Relaxed structures from a DFT study of the aqueous equilibrium [Ru(H2O)6]³⁺ + C2H3O3⁻ ⇌ [Ru(C2H3O3)(H2O)4]²⁺ + 2 H2O; ligand, in any protonation state: glycolate

They can include metastable forms and fragments. Learned potentials proposed many of the starting structures.

A dissolved species (2 C, 13 H, 8 O and 1 Ru atoms, charge +2, doublet), relaxed in B3LYP-D4 in a continuum of water:
24
pbc="F F F"
Ru 0.632 -0.612 0.088
O 0.55 1.301 0.219
C -0.578 2.002 0.643
C -1.663 2.112 -0.413
O -1.665 1.534 -1.492
O -2.642 2.922 -0.04
H -0.284 3.033 0.91
H -1.049 1.562 1.541
O 2.633 -0.325 -0.485
O -1.36 -0.891 0.712
O 1.263 -0.789 2.052
O -0.042 -0.51 -1.851
O 0.86 -2.705 -0.118
H -3.332 2.964 -0.732
H 2.875 -0.743 -1.33
H 2.847 0.62 -0.589
H -1.456 -1.521 1.447
H -1.948 -1.218 0.009
H 0.64 -1.203 2.676
H 2.126 -1.219 2.187
H -0.662 0.276 -1.885
H 0.658 -0.349 -2.509
H 0.055 -3.219 -0.303
H 1.541 -3.021 -0.737

A dissolved species (2 C, 11 H, 7 O and 1 Ru atoms, charge +2, doublet), relaxed in B3LYP-D4 in a continuum of water:
21
pbc="F F F"
Ru 0.313 0.275 0.257
O -0.603 -1.457 -0.429
C -1.788 -1.172 -1.212
C -1.966 0.326 -1.409
O -1.114 1.119 -0.799
O -2.874 0.754 -2.107
H -1.687 -1.655 -2.194
H -2.675 -1.567 -0.698
O 1.509 0.218 -1.392
O 1.793 -0.644 1.388
O 1.134 2.099 0.874
O -0.889 0.31 1.902
H 2.095 2.177 0.732
H 1.6 -0.641 -1.842
H 2.606 -0.141 1.572
H -1.333 -0.522 2.148
H 2.397 0.612 -1.323
H -0.517 0.698 2.715
H -0.801 -2.113 0.262
H 2.061 -1.544 1.134
H 0.739 2.867 0.423

A dissolved species (2 C, 13 H, 8 O and 1 Ru atoms, charge +2, doublet), relaxed in B3LYP-D4 in a continuum of water:
24
pbc="F F F"
Ru -0.111 -0.755 0.504
O -1.066 0.901 0.364
C -1.182 1.646 -0.809
C 0.025 2.527 -1.081
O 1.083 2.478 -0.47
O -0.184 3.37 -2.081
H -2.061 2.311 -0.735
H -1.329 1.02 -1.709
O 1.597 0.333 0.996
O -1.785 -1.874 0.049
O -0.717 -0.745 2.517
O 0.449 -0.816 -1.527
O 0.966 -2.539 0.821
H 0.619 3.901 -2.252
H 1.516 1.203 0.506
H 2.414 -0.086 0.672
H -1.728 -2.432 -0.746
H -2.129 -2.435 0.767
H -1.306 0.007 2.71
H 0.024 -0.657 3.142
H 1.177 -0.208 -1.747
H 0.745 -1.693 -1.827
H 1.285 -2.722 1.721
H 1.7 -2.736 0.215

A dissolved species (2 C, 13 H, 8 O and 1 Ru atoms, charge +2, doublet), relaxed in B3LYP-D4 in a continuum of water:
24
pbc="F F F"
Ru -0.278 -0.063 -0.834
O 1.049 0.996 0.054
C 0.992 1.353 1.401
C 1.452 0.247 2.334
O 1.543 0.66 3.59
O 1.713 -0.899 1.996
H 1.655 2.22 1.575
H -0.02 1.651 1.728
O -1.446 -0.339 0.895
O 0.865 -1.748 -0.376
O -1.418 1.585 -1.323
O 0.857 0.253 -2.576
O -1.584 -1.325 -1.904
H -1.499 1.783 -2.273
H 0.329 -2.554 -0.274
H 1.607 0.855 -2.415
H -1.625 -1.224 -2.87
H -1.323 -1.209 1.313
H -2.316 1.618 -0.949
H 1.27 -1.563 0.519
H -2.501 -1.406 -1.589
H 1.253 -0.562 -2.932
H 1.827 -0.073 4.17
H -2.403 -0.256 0.741

A dissolved species (2 C, 13 H, 8 O and 1 Ru atoms, charge +2, doublet), relaxed in B3LYP-D4 in a continuum of water:
24
pbc="F F F"
Ru -0.334 -0.184 0.854
O 0.918 1.012 0.025
C 0.785 1.515 -1.268
C 1.173 0.527 -2.355
O 1.384 -0.667 -2.185
O 1.25 1.1 -3.546
H -0.244 1.848 -1.499
H 1.439 2.398 -1.384
O 0.92 -0.043 2.533
O 0.694 -1.799 0.102
O -1.613 -1.517 1.887
O -1.485 1.352 1.624
O -1.631 -0.26 -0.805
H 1.471 0.437 -4.23
H 1.729 0.462 2.331
H 1.226 -0.899 2.883
H 1.457 -2.068 0.643
H 1.056 -1.504 -0.784
H -1.221 -2.048 2.601
H -2.137 -2.129 1.342
H -1.871 1.969 0.976
H -1.06 1.896 2.311
H -1.363 -0.898 -1.488
H -2.545 -0.498 -0.57

A dissolved species (2 C, 11 H, 7 O and 1 Ru atoms, charge +2, doublet), relaxed in B3LYP-D4 in a continuum of water:
21
pbc="F F F"
Ru 0.295 -0.234 0.324
O -0.164 0.891 -1.357
C -1.588 0.918 -1.623
C -2.354 0.094 -0.599
O -1.655 -0.486 0.351
O -3.568 -0.016 -0.679
H -1.95 1.954 -1.59
H -1.765 0.5 -2.624
O 0.647 -1.395 2.032
O 0.101 1.401 1.523
O 2.353 0.035 0.26
O 0.485 -1.862 -0.889
H 2.689 0.819 -0.209
H 0.657 1.441 2.322
H -0.165 -1.602 2.529
H 1.116 -2.555 -0.623
H 2.843 -0.03 1.1
H 0.201 1.794 -1.354
H 0.133 2.276 1.095
H 0.619 -1.689 -1.839
H 1.069 -2.255 1.852

A dissolved species (2 C, 13 H, 8 O and 1 Ru atoms, charge +2, doublet), relaxed in B3LYP-D4 in a continuum of water:
24
pbc="F F F"
Ru -0.731 0.487 -0.274
O 2.422 -0.481 -0.456
C 2.412 -1.316 0.671
C 1.05 -1.544 1.296
O -0.014 -0.991 1.005
O 1.092 -2.435 2.259
H 2.802 -2.305 0.384
H 3.061 -0.931 1.478
O 0.818 1.568 0.099
O -1.787 1.26 1.324
O 0.2 -0.419 -1.867
O -2.404 -0.755 -0.632
O -1.58 1.917 -1.544
H 0.766 2.456 -0.291
H -1.368 1.149 2.197
H -2.967 -0.53 -1.393
H 0.258 0.122 -2.674
H -2.275 2.459 -1.128
H -0.945 2.552 -1.921
H 1.134 -0.627 -1.58
H 2.128 0.43 -0.2
H -2.048 2.195 1.255
H -2.236 -1.712 -0.681
H 0.212 -2.548 2.673

A dissolved species (2 C, 13 H, 8 O and 1 Ru atoms, charge +2, doublet), relaxed in B3LYP-D4 in a continuum of water:
24
pbc="F F F"
Ru -0.361 0.474 -0.626
O -0.091 -1.388 -0.249
C 0.95 -1.878 0.54
C 0.714 -1.715 2.031
O -0.205 -1.087 2.54
O 1.633 -2.34 2.752
H 1.07 -2.96 0.35
H 1.923 -1.404 0.316
O -1.528 0.648 1.058
O -0.792 2.487 -1.113
O 1.282 1.102 0.532
O -2.04 -0.164 -1.716
O 0.84 0.388 -2.311
H 1.466 -2.206 3.706
H -2.461 0.41 0.915
H -1.158 -0.002 1.725
H -1.718 2.709 -1.309
H -0.464 3.169 -0.502
H 1.049 1.764 1.206
H 2.005 1.499 0.016
H -2.061 0.138 -2.641
H -2.092 -1.136 -1.757
H 0.394 0.558 -3.16
H 1.644 0.936 -2.301

A dissolved species with 12 outer waters (2 C, 35 H, 19 O and 1 Ru atoms, charge +2, doublet), relaxed in B3LYP-D4 in a continuum of water:
57
pbc="F F F"
Ru -0.937 0.928 -0.176
O -1.962 -0.798 -0.728
C -3.236 -0.507 -1.312
C -3.273 0.927 -1.818
O -2.313 1.714 -1.406
O -4.18 1.312 -2.548
H -3.43 -1.194 -2.149
H -4.038 -0.619 -0.564
O 0.297 0.565 -1.741
O 0.428 0.094 1.114
O -0.007 2.773 0.213
O -2.175 1.29 1.412
H 0.935 2.776 -0.021
H 0.474 -0.418 -1.895
H 1.321 0.542 1.166
H -2.707 0.495 1.736
H 1.197 0.996 -1.665
H -1.655 1.611 2.195
H -2.025 -1.551 -0.061
H 0.579 -0.895 0.996
H -0.443 3.482 -0.347
O 2.782 -3.855 1.776
H 3.639 -3.669 1.36
H 2.915 -3.632 2.712
O -3.501 -0.801 2.27
H -3.531 -0.84 3.238
H -2.947 -1.564 1.99
O 0.708 -2.46 0.653
H 1.47 -2.951 1.046
H 0.857 -2.414 -0.325
O 1.879 3.326 2.942
H 1.025 2.886 3.156
H 1.634 4.136 2.468
O -0.087 -3.367 -4.047
H -0.895 -2.944 -4.378
H -0.367 -4.26 -3.791
O 3.551 -1.01 -2.413
H 3.387 -0.108 -2.054
H 4.251 -1.382 -1.854
O 2.766 1.48 -1.42
H 2.875 1.548 -0.438
H 3.08 2.317 -1.794
O -0.381 1.74 3.379
H 0.026 0.923 3.033
H -0.624 1.543 4.297
O -1.919 -2.701 1.043
H -0.928 -2.78 1.002
H -2.278 -3.556 0.761
O -1.507 4.34 -1.291
H -1.113 4.696 -2.103
H -1.992 3.532 -1.569
O 1.018 -1.934 -1.991
H 1.967 -1.751 -2.205
H 0.641 -2.466 -2.733
O 2.749 1.387 1.284
H 3.482 0.919 1.714
H 2.518 2.151 1.881

A dissolved species with 12 outer waters (2 C, 37 H, 20 O and 1 Ru atoms, charge +2, doublet), relaxed in B3LYP-D4 in a continuum of water:
60
pbc="F F F"
Ru -1.142 -0.465 0.659
O -2.279 1.109 0.766
C -2.531 1.927 -0.336
C -1.321 2.71 -0.825
O -0.273 2.824 -0.189
O -1.533 3.281 -1.985
H -3.293 2.679 -0.059
H -2.93 1.364 -1.196
O 0.352 0.726 1.456
O -2.673 -1.636 -0.104
O -1.684 -0.925 2.671
O -0.6 0.009 -1.296
O 0.128 -2.154 0.652
H -0.741 3.826 -2.328
H 0.45 1.528 0.9
H 1.244 0.318 1.682
H -2.322 -2.39 -0.646
H -3.209 -2.048 0.633
H -1.938 -0.086 3.147
H -0.898 -1.313 3.132
H 0.376 0.155 -1.447
H -0.872 -0.639 -1.997
H 0.335 -2.42 1.581
H 1.019 -2.008 0.213
O 1.96 0.332 -1.964
H 2.16 1.295 -1.905
H 1.827 0.09 -2.914
O 0.652 -2.127 3.31
H 0.913 -2.785 3.971
H 1.447 -1.572 3.12
O 2.543 -1.672 -0.309
H 2.45 -0.935 -0.969
H 3.056 -2.372 -0.738
O 1.228 -0.625 -4.408
H 0.442 -1.121 -4.085
H 1.81 -1.294 -4.798
O 2.536 -0.51 2.174
H 3.324 -0.004 2.489
H 2.788 -0.962 1.338
O 2.136 3.042 -1.521
H 1.346 3.023 -0.932
H 2.861 3.395 -0.983
O -1.274 -3.622 -1.3
H -1.497 -4.564 -1.243
H -0.622 -3.442 -0.593
O -1.063 -1.755 -3.28
H -1.137 -2.567 -2.726
H -1.898 -1.689 -3.768
O -2.554 1.496 3.382
H -1.881 2.102 3.727
H -2.504 1.582 2.393
O 0.45 4.594 -3.034
H 1.231 4.184 -2.593
H 0.48 5.533 -2.793
O -3.815 -2.589 2.089
H -3.157 -2.036 2.567
H -4.681 -2.216 2.318
O 4.679 0.889 3.146
H 4.583 1.849 3.046
H 5.515 0.681 2.698
